Relaxed surfaces of MnFeAl12 (Amm2)

Miller indices refer to the conventional cell with roughly a = 8.7 Å, b = 7.4 Å, c = 6.4 Å. A slab's termination, or an adsorbate's site, needn't be the most stable one. Unless it was free, the lattice is the bulk crystal's, which may come from another functional.

A (111) slab with H added as an adsorbate (48 Al, 4 Fe, 1 H and 4 Mn atoms), relaxed in RPBE with the first 28 atoms held:
57
Lattice="9.9587 0 0 4.25 10.1258 0 0 0 21.6451" pbc="T T F"
Al 3.268 5.036 5.975
Al 8.247 5.036 5.975
Al 4.706 7.591 5.975
Al 9.686 7.591 5.975
Al 1.602 0.085 6.32
Al 6.582 0.085 6.32
Al 3.937 1.799 6.27
Al 8.917 1.799 6.27
Al 1.52 2.95 6.533
Al 6.5 2.95 6.533
Mn 5.697 5.355 6.6
Mn 10.677 5.355 6.6
Al 7.1 7.282 7.139
Al 12.079 7.282 7.139
Al 8.346 9.51 7.461
Al 13.325 9.51 7.461
Al 4.552 3.728 8.186
Al 9.532 3.728 8.186
Fe 5.374 1.28 8.321
Fe 10.353 1.28 8.321
Al 2.082 4.934 8.525
Al 7.061 4.934 8.525
Al 4.634 6.512 8.625
Al 9.614 6.512 8.625
Al 5.826 9.161 8.821
Al 10.805 9.161 8.821
Al 2.833 1.631 8.952
Al 7.813 1.631 8.952
Al 7.505 7.36 10.192
Al 12.463 7.353 10.202
Al 13.686 9.932 10.221
Al 8.73 9.954 10.235
Al 5.697 2.435 10.517
Al 10.67 2.434 10.525
Al 3.264 3.987 10.583
Al 8.241 3.978 10.569
Al 10.715 5.257 10.949
Mn 4.955 7.714 10.899
Mn 9.936 7.709 10.908
Al 5.782 5.267 10.954
Al 6.187 9.695 11.616
Al 11.165 9.647 11.685
Al 8.246 1.665 12.04
Al 3.273 1.7 12.088
Fe 9.576 3.62 12.49
Fe 4.614 3.699 12.546
Al 3.808 6.042 12.5
Al 8.798 6.006 12.588
Al 6.504 7.315 12.824
Al 13.686 9.029 12.792
Al 8.692 9.057 12.793
Al 11.433 7.209 12.866
Al 7.064 3.932 13.102
Al 1.998 3.961 13.087
Al 0.67 1.46 13.204
Al 5.661 1.476 13.197
H 4.595 4.783 13.725

A (111) slab with OH added as an adsorbate (48 Al, 4 Fe, 1 H, 4 Mn and 1 O atoms), relaxed in RPBE with the first 28 atoms held:
58
Lattice="9.9587 0 0 4.25 10.1258 0 0 0 21.6451" pbc="T T F"
Al 3.268 5.036 5.975
Al 8.247 5.036 5.975
Al 4.706 7.591 5.975
Al 9.686 7.591 5.975
Al 1.602 0.085 6.32
Al 6.582 0.085 6.32
Al 3.937 1.799 6.27
Al 8.917 1.799 6.27
Al 1.52 2.95 6.533
Al 6.5 2.95 6.533
Mn 5.697 5.355 6.6
Mn 10.677 5.355 6.6
Al 7.1 7.282 7.139
Al 12.079 7.282 7.139
Al 8.346 9.51 7.461
Al 13.325 9.51 7.461
Al 4.552 3.728 8.186
Al 9.532 3.728 8.186
Fe 5.374 1.28 8.321
Fe 10.353 1.28 8.321
Al 2.082 4.934 8.525
Al 7.061 4.934 8.525
Al 4.634 6.512 8.625
Al 9.614 6.512 8.625
Al 5.826 9.161 8.821
Al 10.805 9.161 8.821
Al 2.833 1.631 8.952
Al 7.813 1.631 8.952
Al 7.514 7.344 10.209
Al 12.48 7.348 10.235
Al 8.724 9.938 10.204
Al 13.71 9.938 10.233
Al 5.681 2.442 10.508
Al 10.659 2.461 10.507
Al 3.243 3.984 10.577
Al 8.257 4.069 10.593
Al 5.715 5.248 10.947
Mn 4.984 7.704 10.884
Mn 9.951 7.724 10.9
Al 10.716 5.304 11.036
Al 6.179 9.637 11.717
Al 11.165 9.647 11.706
Al 3.274 1.66 12.011
Al 8.207 1.712 11.966
Fe 4.603 3.622 12.488
Fe 9.589 3.602 12.492
Al 3.789 6.023 12.576
Al 8.683 9.024 12.727
Al 6.508 7.173 12.824
Al 13.67 8.929 12.777
Al 8.954 6.044 12.892
Al 11.413 7.279 12.978
Al 2.069 3.895 13.101
Al 7.061 4.01 13.106
Al 0.628 1.437 13.174
Al 5.662 1.492 13.194
O 10.126 6.8 14.29
H 10.381 6.194 15.007

A (111) slab with OH added as an adsorbate (48 Al, 4 Fe, 1 H, 4 Mn and 1 O atoms), relaxed in RPBE with the first 28 atoms held:
58
Lattice="9.9587 0 0 4.25 10.1258 0 0 0 21.6451" pbc="T T F"
Al 0.686 1.464 5.97
Al 5.666 1.464 5.97
Al 2.096 3.99 5.993
Al 7.076 3.99 5.993
Al 6.48 7.251 6.3
Al 11.459 7.251 6.3
Al 8.746 8.987 6.324
Al 13.726 8.987 6.324
Al 3.874 6.049 6.547
Al 8.853 6.049 6.547
Fe 4.652 3.657 6.63
Fe 9.631 3.657 6.63
Al 3.274 1.737 7.127
Al 8.253 1.737 7.127
Al 6.252 9.66 7.461
Al 11.232 9.66 7.461
Al 5.826 5.283 8.166
Al 10.805 5.283 8.166
Mn 4.987 7.734 8.325
Mn 9.966 7.734 8.325
Al 3.309 4.087 8.521
Al 8.288 4.087 8.521
Al 5.73 2.505 8.624
Al 10.71 2.505 8.624
Al 8.802 10.001 8.815
Al 13.782 10.001 8.815
Al 7.533 7.385 8.952
Al 12.512 7.385 8.952
Al 2.856 1.667 10.216
Al 7.812 1.688 10.23
Al 10.847 9.195 10.243
Al 5.879 9.185 10.253
Al 4.694 6.516 10.491
Al 9.669 6.568 10.522
Al 7.086 4.925 10.591
Al 2.131 5.052 10.598
Fe 5.375 1.283 10.831
Fe 10.365 1.275 10.897
Al 9.616 3.749 10.944
Al 4.599 3.721 10.963
Al 13.291 9.503 11.539
Al 8.373 9.511 11.692
Al 7.146 7.25 11.91
Al 12.067 7.351 12.129
Mn 5.722 5.366 12.519
Mn 10.703 5.378 12.539
Al 1.549 3.003 12.624
Al 1.718 0.215 12.735
Al 6.493 2.964 12.66
Al 6.595 0.07 12.797
Al 8.882 1.815 12.839
Al 3.979 1.792 12.906
Al 3.299 5.045 13.165
Al 8.265 5.028 13.153
Al 4.701 7.508 13.158
Al 9.646 7.578 13.197
O 5.317 9.114 14.068
H 5.965 8.94 14.776

A (311) slab (120 Al, 10 Fe and 10 Mn atoms), relaxed in r2SCAN with the first 52 atoms held:
140
Lattice="9.8239 0 0 2.7022 16.9792 0 0 0 25.8759" pbc="T T F"
Al 2.542 4.098 10.811
Al 7.454 4.098 10.811
Al 1.345 6.691 10.797
Al 6.257 6.691 10.797
Al 4.277 10.805 10.862
Al 9.189 10.805 10.862
Al 2.363 14.85 10.994
Al 7.275 14.85 10.994
Fe 3.851 6.082 11.161
Fe 8.763 6.082 11.161
Al 3.771 1.704 11.254
Al 8.682 1.704 11.254
Al 0.838 0.244 12.128
Al 5.75 0.244 12.128
Mn 3.437 12.81 12.215
Mn 8.349 12.81 12.215
Al 4.928 4.048 12.379
Al 9.84 4.048 12.379
Al 3.034 8.099 12.482
Al 7.946 8.099 12.482
Al 4.765 14.811 12.549
Al 9.677 14.811 12.549
Al 5.948 12.205 12.577
Al 10.86 12.205 12.577
Al 5.502 9.294 12.788
Al 10.414 9.294 12.788
Al 2.542 5.453 13.075
Al 7.454 5.453 13.075
Al 2.082 2.524 13.291
Al 6.994 2.524 13.291
Al 5.98 16.91 13.305
Al 10.892 16.91 13.305
Al 5.013 6.638 13.356
Al 9.925 6.638 13.356
Al 3.1 10.683 13.488
Al 8.012 10.683 13.488
Fe 4.588 1.915 13.655
Fe 9.5 1.915 13.655
Al 7.209 14.516 13.748
Al 12.121 14.516 13.748
Al 4.277 13.056 14.622
Al 9.189 13.056 14.622
Mn 4.174 8.643 14.709
Mn 9.086 8.643 14.709
Al 3.455 16.86 14.873
Al 8.367 16.86 14.873
Al 3.771 3.931 14.976
Al 8.682 3.931 14.976
Al 5.502 10.644 15.043
Al 10.414 10.644 15.043
Al 1.773 8.038 15.071
Al 6.685 8.038 15.071
Mn 4.312 3.999 7.16
Mn 9.224 3.999 7.16
Al 4.199 8.596 7.244
Al 9.11 8.596 7.244
Al 5.482 6.206 7.277
Al 10.394 6.206 7.277
Al 1.198 0.926 7.588
Al 6.11 0.926 7.588
Al 1.838 3.676 7.641
Al 6.75 3.676 7.641
Al 3.425 12.356 7.585
Al 8.337 12.356 7.585
Al 5.853 13.636 7.741
Al 10.765 13.636 7.741
Al 6.072 16.328 7.673
Al 10.984 16.328 7.673
Al 1.763 8.297 8.242
Al 6.675 8.297 8.242
Al 5.581 10.846 8.296
Al 10.493 10.846 8.296
Al 3.479 14.953 8.333
Al 8.391 14.953 8.333
Al 3.725 1.945 8.527
Al 8.637 1.945 8.527
Al 3.08 5.959 8.629
Al 7.991 5.959 8.629
Fe 3.139 10.234 8.702
Fe 8.051 10.234 8.702
Mn 7.586 16.949 9.649
Mn 12.498 16.949 9.649
Al 5.01 4.442 9.65
Al 9.922 4.442 9.65
Al 4.205 8.217 9.935
Al 9.117 8.217 9.935
Al 1.294 2.013 10.015
Al 6.206 2.013 10.015
Al 2.276 12.267 10.008
Al 7.188 12.267 10.008
Al 4.767 13.461 10.233
Al 9.679 13.461 10.233
Al 5.173 16.375 10.194
Al 10.085 16.375 10.194
Al 1.803 9.588 10.576
Al 6.715 9.588 10.576
Al 1.332 5.159 15.312
Al 6.244 5.159 15.312
Al 3.274 1.278 15.628
Al 8.186 1.278 15.628
Al 0.857 2.46 15.845
Al 5.769 2.46 15.845
Al 5.556 15.323 15.764
Al 10.468 15.323 15.764
Al 6.755 12.743 15.868
Al 11.667 12.743 15.868
Al 3.831 6.533 15.96
Al 8.743 6.533 15.96
Fe 3.149 14.741 16.114
Fe 8.061 14.741 16.114
Al 3.02 10.303 16.235
Al 7.932 10.303 16.235
Mn 4.867 4.479 17.229
Mn 9.779 4.479 17.229
Al 5.011 8.861 17.238
Al 9.923 8.861 17.238
Al 4.307 12.779 17.315
Al 9.219 12.779 17.315
Al 7.248 16.688 17.506
Al 12.16 16.688 17.506
Al 2.432 3.872 17.622
Al 7.344 3.872 17.622
Al 1.358 6.485 17.628
Al 6.27 6.485 17.628
Al 2.116 1.002 18.059
Al 7.028 1.002 18.059
Al 6.871 14.003 18.237
Al 11.783 14.003 18.237
Al 4.524 2.27 18.257
Al 9.436 2.27 18.257
Al 6.267 11.171 18.328
Al 11.179 11.171 18.328
Al 4.5 15.311 18.308
Al 9.412 15.311 18.308
Fe 3.81 10.699 18.528
Fe 8.722 10.699 18.528
Al 2.58 8.609 18.552
Al 7.492 8.609 18.552
Al 3.821 6.195 18.668
Al 8.733 6.195 18.668

A (131) slab (120 Al, 10 Fe and 10 Mn atoms), relaxed in r2SCAN with the first 44 atoms held:
140
Lattice="10.8189 0 0 -0.5552 17.1839 0 0 0 25.583" pbc="T T F"
Al 3.887 6.3 10.758
Al 9.019 14.892 10.758
Mn 7.026 1.424 11.036
Mn 1.339 10.016 11.036
Al 3.093 1.62 11.13
Al 8.225 10.212 11.13
Al 1.333 5.64 11.615
Al 6.464 14.232 11.615
Al 10.256 8.449 11.73
Al 4.569 17.04 11.73
Al 3.382 3.895 12.224
Al 8.514 12.487 12.224
Fe 10.247 4.109 12.327
Fe 4.56 12.701 12.327
Al 7.702 7.821 12.602
Al 2.015 16.413 12.602
Al 7.995 4.865 12.691
Al 4.864 7.978 12.74
Al 2.308 13.457 12.691
Al 9.996 16.57 12.74
Al 0.675 1.989 12.819
Al 1.992 8.191 12.781
Al 5.807 10.581 12.819
Al 7.124 16.783 12.781
Al 8.656 2.194 12.855
Al 5.5 5.297 12.899
Al 2.969 10.786 12.855
Al -0.187 13.889 12.899
Al 5.783 2.359 12.996
Al 0.096 10.951 12.996
Mn 3.235 6.076 13.273
Mn 8.367 14.668 13.273
Al 10.121 6.272 13.368
Al 4.434 14.864 13.368
Al 3.228 1.699 13.853
Al 8.36 10.291 13.853
Al 1.333 4.508 13.968
Al 6.464 13.1 13.968
Al 10.409 8.547 14.462
Al 4.722 17.139 14.462
Fe 1.324 0.169 14.565
Fe 6.456 8.761 14.565
Al 9.598 3.881 14.839
Al 3.911 12.473 14.839
Al 3.185 4.813 7.178
Al 8.317 13.405 7.178
Al 5.125 3.023 7.773
Al 10.256 11.615 7.773
Fe 1.313 3.361 7.999
Fe 6.444 11.953 7.999
Al 9.798 4.003 8.057
Al 4.111 12.595 8.057
Al 10.612 1.357 8.204
Al 7.339 4.655 8.169
Al 9.337 6.834 8.243
Al 6.542 7.369 8.229
Al 4.925 9.949 8.204
Al 1.652 13.247 8.169
Al 3.65 15.426 8.243
Al 0.855 15.96 8.229
Al 3.752 7.383 8.325
Al 8.884 15.975 8.325
Al 2.599 1.346 8.411
Al 7.731 9.938 8.411
Al 7.73 1.828 8.528
Al 0.972 5.697 8.487
Al 2.043 10.42 8.528
Al 6.104 14.289 8.487
Mn 5.099 5.318 8.779
Mn 10.231 13.91 8.779
Al 5.12 0.906 9.307
Al 10.252 9.498 9.307
Al 3.113 3.891 9.57
Al 8.245 12.483 9.57
Al 1.51 7.81 9.896
Al 6.641 16.402 9.896
Fe 8.31 8.068 10.073
Fe 2.623 16.66 10.073
Al 0.558 3.194 10.341
Al 5.69 11.786 10.341
Al 0.951 0.257 10.497
Al 8.592 3.399 10.515
Al 5.733 3.494 10.485
Al 6.786 6.104 10.545
Al 6.083 8.849 10.497
Al 2.905 11.991 10.515
Al 0.046 12.086 10.485
Al 1.099 14.696 10.545
Al 9.276 0.657 10.569
Al 3.589 9.249 10.569
Al 9.628 5.921 10.664
Al 3.94 14.513 10.664
Al 9.916 0.917 15.023
Al 6.738 4.09 15.034
Al 3.843 4.265 14.977
Al 4.229 9.509 15.023
Al 1.051 12.682 15.034
Al 8.975 12.857 14.977
Al 7.412 1.309 15.105
Al 7.761 6.684 15.115
Al 4.924 6.776 15.075
Al 1.725 9.901 15.105
Al 2.074 15.276 15.115
Al 10.056 15.368 15.075
Al 2.113 6.991 15.278
Al 7.245 15.583 15.278
Mn 5.164 2.139 15.541
Mn 10.296 10.731 15.541
Al 1.181 2.381 15.688
Al 6.313 10.973 15.688
Al 10.389 6.225 16.017
Al 4.702 14.817 16.017
Al 3.225 0.654 16.267
Al 8.357 9.246 16.267
Fe 8.392 4.865 16.746
Fe 2.705 13.457 16.746
Al 5.789 8.359 17.053
Al 0.102 16.951 17.053
Al 5.731 0.303 17.193
Al 9.706 2.783 17.246
Al 0.044 8.895 17.193
Al 4.019 11.375 17.246
Al 6.981 2.867 17.333
Al 1.722 4.378 17.32
Al 1.294 11.459 17.333
Al 6.854 12.97 17.32
Al 8.614 0.246 17.413
Al 4.166 3.344 17.428
Al 6.216 5.553 17.387
Al 2.927 8.838 17.413
Al 9.298 11.936 17.428
Al 0.529 14.145 17.387
Al 3.723 6.147 17.533
Al 8.855 14.739 17.533
Mn 1.316 6.841 17.782
Al 8.478 7.117 17.787
Mn 6.448 15.433 17.782
Al 2.791 15.709 17.787
Al 10.222 5.216 18.409
Al 4.535 13.808 18.409

A (121) slab (96 Al, 8 Fe and 8 Mn atoms, net moment 0.4 μB), relaxed in r2SCAN with the first 42 atoms held:
112
Lattice="10.8189 0 0 3.2362 12.7305 0 0 0 26.9683" pbc="T T F"
Al 12.527 11.858 11.364
Al 0.675 1.665 11.515
Al 8.656 1.795 11.678
Al 10.256 8.149 11.671
Al 5.783 1.997 11.756
Mn 10.262 12.559 11.869
Al 3.093 0.005 11.997
Al 12.305 6.325 11.964
Fe 8.351 6.517 12.103
Al 9.598 4.344 12.214
Al 6.76 4.539 12.285
Al 8.36 10.894 12.277
Al 3.887 4.677 12.453
Al 6.099 7.197 12.593
Al 3.604 7.586 12.874
Al 5.807 10.123 13.025
Al 1.333 3.877 13.181
Al 2.969 10.253 13.189
Al 10.915 10.455 13.266
Mn 12.158 8.287 13.38
Al 3.382 2.052 13.474
Al 8.225 8.463 13.507
Fe 10.247 2.245 13.613
Al 0.675 0.071 13.724
Al 8.656 0.267 13.795
Al 10.256 6.622 13.788
Al 5.783 0.405 13.963
Al 7.995 2.925 14.103
Al 5.5 3.314 14.384
Al 7.702 5.851 14.535
Al 4.864 5.981 14.699
Al 6.464 12.335 14.691
Al 1.992 6.183 14.777
Mn 3.235 4.014 14.89
Al 10.121 4.191 15.017
Al 8.514 10.51 14.984
Fe 4.56 10.703 15.123
Al 5.807 8.53 15.234
Al 1.333 2.349 15.298
Al 2.969 8.725 15.306
Al 10.915 8.863 15.473
Al 13.127 11.383 15.614
Al 12.188 8.097 7.148
Al 3.332 6.263 7.451
Al 8.57 4.776 7.693
Fe 10.262 6.584 7.703
Al 11.449 4.456 7.809
Al 5.802 4.931 7.93
Al 7.966 7.389 7.951
Al 5.476 7.781 8.17
Al 3.192 3.876 8.55
Al 7.592 10.037 8.62
Al 10.046 8.778 8.68
Al 4.693 10.452 8.65
Mn 3.234 8.36 8.848
Al 12.687 10.447 8.792
Al 5.201 1.984 8.902
Al 10.62 0.26 9.122
Fe 1.307 2.327 9.151
Al 2.59 0.225 9.262
Al 12.102 6.756 9.341
Al 9.817 2.825 9.375
Al 7.758 0.616 9.488
Al 7.372 3.382 9.676
Al 9.536 5.986 10.021
Al 8.357 12.407 10.119
Al 6.762 6.091 10.166
Al 3.881 6.238 10.204
Mn 5.141 4.072 10.333
Al 10.43 10.624 10.386
Al 11.861 4.268 10.504
Fe 6.431 10.817 10.59
Al 4.899 8.81 10.727
Al 3.199 2.495 10.775
Al 7.718 8.572 10.764
Al 12.849 8.947 11.002
Al 4.197 11.491 11.129
Al 10.636 11.749 15.847
Al 9.552 1.582 15.977
Al 6.727 1.735 16.239
Al 8.37 8.012 16.186
Al 3.861 1.949 16.271
Mn 8.384 12.456 16.422
Al 10.545 6.252 16.499
Fe 6.456 6.45 16.61
Al 4.412 12.667 16.587
Al 7.71 4.287 16.785
Al 4.856 4.427 16.818
Al 6.459 10.821 16.844
Al 2.063 4.53 16.99
Al 4.253 7.131 17.263
Al 3.873 9.913 17.494
Al 10.316 3.721 17.636
Al 12.619 7.677 17.625
Al 8.98 10.366 17.738
Mn 10.253 8.257 17.927
Al 11.844 10.301 17.887
Fe 8.36 2.189 18.055
Al 6.433 8.498 18.08
Al 9.695 0.093 18.172
Al 6.956 0.137 18.301
Al 8.382 6.589 18.398
Al 4.026 0.462 18.452
Al 1.598 1.561 18.58
Al 6.17 2.758 18.772
Al 3.666 3.114 19.047
Al 5.855 5.613 19.015
Al 10.914 6.106 19.214
Al 3.1 5.746 19.298
Mn 1.302 3.929 19.487
Al 8.348 4.218 19.515
Al 10.134 2.285 19.799

A (013) slab (120 Al, 10 Fe and 10 Mn atoms), relaxed in r2SCAN with the first 44 atoms held:
140
Lattice="8.7195 0 0 0 23.2472 0 0 0 23.7758" pbc="T T F"
Fe 4.36 10.827 10.076
Fe 4.36 22.45 10.076
Al 2.191 9.499 10.182
Al 6.528 9.499 10.182
Al 2.191 21.123 10.182
Al 6.528 21.123 10.182
Al 4.36 1.776 10.479
Al 4.36 13.4 10.479
Al 0 0.953 11.244
Al 0 12.577 11.244
Al 2.191 4.848 11.515
Al 6.528 4.848 11.515
Al 2.191 16.471 11.515
Al 6.528 16.471 11.515
Mn 0 3.53 11.653
Al 1.314 7.431 11.747
Al 7.406 7.431 11.747
Mn 0 15.153 11.653
Al 1.314 19.055 11.747
Al 7.406 19.055 11.747
Al 4.36 8.857 11.781
Al 4.36 20.481 11.781
Al 0 9.961 11.994
Al 3.041 11.38 12.007
Al 5.679 11.38 12.007
Al 0 21.585 11.994
Al 3.041 23.004 12.007
Al 5.679 23.004 12.007
Fe 4.36 3.666 12.129
Fe 4.36 15.289 12.129
Al 2.191 2.338 12.234
Al 6.528 2.338 12.234
Al 2.191 13.962 12.234
Al 6.528 13.962 12.234
Al 4.36 6.239 12.531
Al 4.36 17.863 12.531
Al 0 5.416 13.297
Al 0 17.04 13.297
Al 2.191 9.31 13.567
Al 6.528 9.31 13.567
Al 2.191 20.934 13.567
Al 6.528 20.934 13.567
Mn 0 7.992 13.705
Mn 0 19.616 13.705
Al 0 3.556 7.196
Al 0 15.18 7.196
Mn 0 6.164 7.378
Al 2.281 7.57 7.365
Al 6.439 7.57 7.365
Mn 0 17.787 7.378
Al 2.281 19.194 7.365
Al 6.439 19.194 7.365
Al 1.66 10.178 7.597
Al 7.059 10.178 7.597
Al 1.66 21.801 7.597
Al 7.059 21.801 7.597
Al 2.948 2.386 7.678
Al 5.771 2.386 7.678
Al 2.948 14.01 7.678
Al 5.771 14.01 7.678
Al 4.36 0.026 7.783
Al 4.36 11.649 7.783
Al 0 1.056 7.899
Al 2.307 4.973 7.902
Al 6.413 4.973 7.902
Al 0 12.679 7.899
Al 2.307 16.596 7.902
Al 6.413 16.596 7.902
Fe 4.36 6.445 8.103
Fe 4.36 18.069 8.103
Al 4.36 8.897 8.459
Al 4.36 20.52 8.459
Al 0 8.193 9.002
Al 0 19.817 9.002
Al 2.204 0.449 9.504
Al 6.516 0.449 9.504
Mn 0 10.716 9.483
Al 2.204 12.073 9.504
Al 6.516 12.073 9.504
Mn 0 22.339 9.483
Al 4.36 4.367 9.647
Al 4.36 15.991 9.647
Al 1.349 3.024 9.674
Al 7.371 3.024 9.674
Al 1.349 14.648 9.674
Al 7.371 14.648 9.674
Al 0 5.507 9.931
Al 3.009 6.88 9.947
Al 5.71 6.88 9.947
Al 0 17.131 9.931
Al 3.009 18.504 9.947
Al 5.71 18.504 9.947
Al 1.358 0.306 13.85
Al 7.362 0.306 13.85
Al 4.36 1.7 13.768
Al 1.358 11.93 13.85
Al 7.362 11.93 13.85
Al 4.36 13.323 13.768
Al 3.013 4.188 14.04
Al 5.707 4.188 14.04
Al 3.013 15.811 14.04
Al 5.707 15.811 14.04
Al 0 2.85 14.143
Al 0 14.474 14.143
Al 2.179 6.748 14.241
Al 6.54 6.748 14.241
Fe 4.36 8.095 14.21
Al 2.179 18.372 14.241
Al 6.54 18.372 14.241
Fe 4.36 19.718 14.21
Al 4.36 10.623 14.639
Al 4.36 22.246 14.639
Al 0 9.871 15.394
Al 0 21.494 15.394
Al 2.178 2.198 15.787
Al 6.542 2.198 15.787
Al 4.36 6.166 15.838
Al 2.178 13.821 15.787
Al 6.542 13.821 15.787
Al 4.36 17.789 15.838
Mn 0 0.811 15.91
Mn 0 12.435 15.91
Al 0 7.053 15.979
Al 0 18.676 15.979
Fe 4.36 1.03 16.12
Al 1.494 4.779 16.105
Al 7.226 4.779 16.105
Fe 4.36 12.654 16.12
Al 1.494 16.402 16.105
Al 7.226 16.402 16.105
Al 2.845 8.61 16.153
Al 5.875 8.61 16.153
Al 2.845 20.234 16.153
Al 5.875 20.234 16.153
Al 2.247 11.198 16.359
Al 6.473 11.198 16.359
Al 2.247 22.822 16.359
Al 6.473 22.822 16.359
Al 4.36 3.634 16.508
Al 4.36 15.257 16.508

A (211) slab (96 Al, 8 Fe and 8 Mn atoms), relaxed in r2SCAN with the first 42 atoms held:
112
Lattice="9.8239 0 0 -1.4731 13.0526 0 0 0 27.2402" pbc="T T F"
Mn -0.738 9.437 11.313
Mn 4.174 9.437 11.313
Al 3.278 0.617 11.6
Al 8.19 0.617 11.6
Fe 4.588 2.632 11.564
Fe 9.5 2.632 11.564
Al 1.773 8.913 11.784
Al 6.685 8.913 11.784
Al 3.771 4.863 12.475
Al 8.682 4.863 12.475
Al 1.327 6.095 12.547
Al 6.238 6.095 12.547
Al 3.034 11.404 12.492
Al 7.946 11.404 12.492
Al 3.837 7.592 12.969
Al 8.749 7.592 12.969
Al 0.753 0.867 13.148
Al 5.665 0.867 13.148
Al 3.278 2.379 13.562
Al 8.19 2.379 13.562
Al 0.838 3.597 13.612
Al 5.75 3.597 13.612
Al 0.102 10.138 13.628
Al 5.013 10.138 13.628
Al 1.345 12.598 14.334
Al 6.257 12.598 14.334
Al 1.327 7.851 14.503
Al 6.238 7.851 14.503
Mn -0.002 5.824 14.557
Mn 4.91 5.824 14.557
Al 2.542 10.056 14.844
Al 7.454 10.056 14.844
Fe -1.061 12.071 14.808
Fe 3.851 12.071 14.808
Al 2.51 5.299 15.028
Al 7.421 5.299 15.028
Al 4.507 1.249 15.719
Al 9.419 1.249 15.719
Al 3.771 7.791 15.736
Al 8.682 7.791 15.736
Al 2.063 2.482 15.792
Al 6.975 2.482 15.792
Al 0.017 4.414 7.199
Al 4.929 4.414 7.199
Al 1.277 2.042 7.751
Al 6.189 2.042 7.751
Al 1.323 6.747 7.951
Al 6.235 6.747 7.951
Mn -1.384 12.923 8.012
Mn 3.528 12.923 8.012
Al 2.493 4.253 8.311
Al 7.405 4.253 8.311
Fe 3.837 6.23 8.398
Fe 8.749 6.23 8.398
Al 1.061 12.588 8.583
Al 5.973 12.588 8.583
Al 3.77 2.005 9.129
Al 8.682 2.005 9.129
Al 3.01 8.468 9.128
Al 7.922 8.468 9.128
Al 0.607 9.74 9.149
Al 5.519 9.74 9.149
Al 3.071 11.135 9.761
Al 7.983 11.135 9.761
Al 0.002 4.491 9.943
Al 4.914 4.491 9.943
Al 2.533 5.992 10.35
Al 7.445 5.992 10.35
Al 0.838 0.745 10.391
Al 5.75 0.745 10.391
Al 0.077 7.248 10.368
Al 4.989 7.248 10.368
Al 2.098 3.178 11.082
Al 7.01 3.178 11.082
Al 0.584 11.465 11.217
Al 5.496 11.465 11.217
Al -0.317 4.008 16.21
Al 4.595 4.008 16.21
Al 0.048 10.279 16.334
Al 4.96 10.279 16.334
Al 0.848 6.518 16.86
Al 5.76 6.518 16.86
Al 2.527 11.814 16.853
Al 7.439 11.814 16.853
Al 0.109 13.007 16.863
Al 5.021 13.007 16.863
Al 2.11 8.974 17.617
Al 7.022 8.974 17.617
Mn 0.69 2.233 17.821
Mn 5.602 2.233 17.821
Al 2.171 4.218 17.83
Al 7.083 4.218 17.83
Fe -0.302 8.484 17.97
Fe 4.61 8.484 17.97
Al 3.337 6.469 18.243
Al 8.249 6.469 18.243
Al 3.17 1.671 18.345
Al 8.082 1.671 18.345
Al -1.01 10.687 18.925
Al 3.902 10.687 18.925
Al -0.223 4.247 19.015
Al 4.689 4.247 19.015
Al 0.412 0.286 19.298
Al 5.323 0.286 19.298
Al 1.442 11.999 19.337
Al 6.354 11.999 19.337
Al 0.88 6.748 19.55
Al 5.792 6.748 19.55
Al 0.994 9.41 20.148
Al 5.905 9.41 20.148
Al 3.416 8.293 20.202
Al 8.328 8.293 20.202
